Relaxed structures from a DFT study of the aqueous oxidation of the Si-C bond of Si(OSiH3)3-CH3 (a cluster model of a low-k organosilicate) by H2O2; 3 further explicit waters

They can include metastable forms and fragments. Learned potentials proposed many of the starting structures.

The reactants' complex (1 C, 20 H, 8 O and 4 Si atoms, singlet), relaxed in B3LYP-D4 in a continuum of water:
33
pbc="F F F"
Si 1.861 -2.434 -0.872
O 1.185 -0.981 -0.408
Si 0.019 0.004 -1.039
O 0.073 -0.149 -2.657
Si 0.526 0.323 -4.167
O -1.438 -0.596 -0.564
Si -2.713 -1.385 -1.281
C 0.253 1.717 -0.438
O 0.944 -1.364 2.831
O 1.8 -0.369 2.24
O -1.495 -0.45 2.315
O 1.25 2.189 3.155
O -1.475 2.2 3.007
H 0.784 -3.407 -1.167
H 2.697 -2.226 -2.075
H 2.689 -2.9 0.26
H 1.778 -0.374 -4.541
H 0.743 1.789 -4.188
H -0.555 -0.042 -5.111
H -3.692 -1.673 -0.211
H -3.321 -0.517 -2.315
H -2.241 -2.646 -1.899
H 1.246 2.097 -0.727
H 0.171 1.756 0.658
H -0.515 2.379 -0.867
H 0.021 -0.997 2.67
H 1.689 -0.525 1.273
H -1.548 0.514 2.531
H -1.573 -0.499 1.343
H 1.456 1.278 2.84
H 1.598 2.229 4.059
H -1.725 2.777 2.27
H -0.49 2.283 3.076

The products' complex (1 C, 20 H, 8 O and 4 Si atoms, singlet), relaxed in B3LYP-D4 in a continuum of water:
33
pbc="F F F"
Si -2.591 -1.205 -0.671
O -1.266 -0.299 -0.312
Si -0.35 1.01 -0.593
O -0.04 1.711 0.829
Si 0.785 2.547 1.975
O -1.158 2.024 -1.567
Si -2.151 3.326 -1.739
C 0.714 -1.396 2.555
O 1.022 0.588 -1.362
O 1.627 -1.917 1.592
O 3.03 -0.185 0.124
O 0.319 -3.314 -0.333
O 0.835 -1.897 -2.629
H -2.366 -1.963 -1.924
H -2.827 -2.141 0.451
H -3.768 -0.318 -0.84
H 0.206 2.222 3.298
H 0.655 4 1.714
H 2.217 2.163 1.947
H -3.545 2.859 -1.923
H -1.717 4.087 -2.933
H -2.068 4.185 -0.533
H -0.108 -0.845 2.073
H 0.288 -2.202 3.176
H 1.267 -0.706 3.209
H 1.821 0.334 -0.802
H 2.547 -0.813 0.732
H 3.358 0.526 0.696
H 0.885 -0.98 -2.277
H 1.133 -2.449 0.917
H 0.686 -4.204 -0.445
H 0.497 -2.851 -1.19
H 0.063 -1.896 -3.216

An intermediate (1 C, 20 H, 8 O and 4 Si atoms, singlet), relaxed in B3LYP-D4 in a continuum of water:
33
pbc="F F F"
Si 3.328 -1.341 0.202
O 1.798 -0.889 0.506
Si 0.209 -0.652 -0.228
O 0.197 0.978 0.283
Si 1.28 1.682 1.338
O -0.475 -1.718 0.894
Si 0.194 -2.575 2.134
C 0.78 -1.038 -1.971
O -2.563 -0.449 0.047
O -1.492 -0.495 -0.935
O -3.309 2.095 0.694
O -1.375 2.709 -0.844
O -2.148 1.279 -2.8
H 4.01 -0.405 -0.733
H 3.393 -2.703 -0.394
H 4.087 -1.354 1.48
H 1.311 0.992 2.645
H 2.643 1.793 0.771
H 0.752 3.055 1.539
H 1.239 -3.515 1.662
H -0.914 -3.367 2.725
H 0.756 -1.699 3.188
H 1.668 -0.432 -2.212
H 0.023 -0.87 -2.749
H 1.086 -2.098 -2.022
H -2.212 -1.077 0.718
H -1.544 1.222 -3.556
H -3.145 2.307 1.627
H -3.078 1.137 0.592
H -0.714 2.043 -0.446
H -1.674 2.266 -1.726
H -2.186 2.617 -0.213
H -1.927 0.5 -2.215
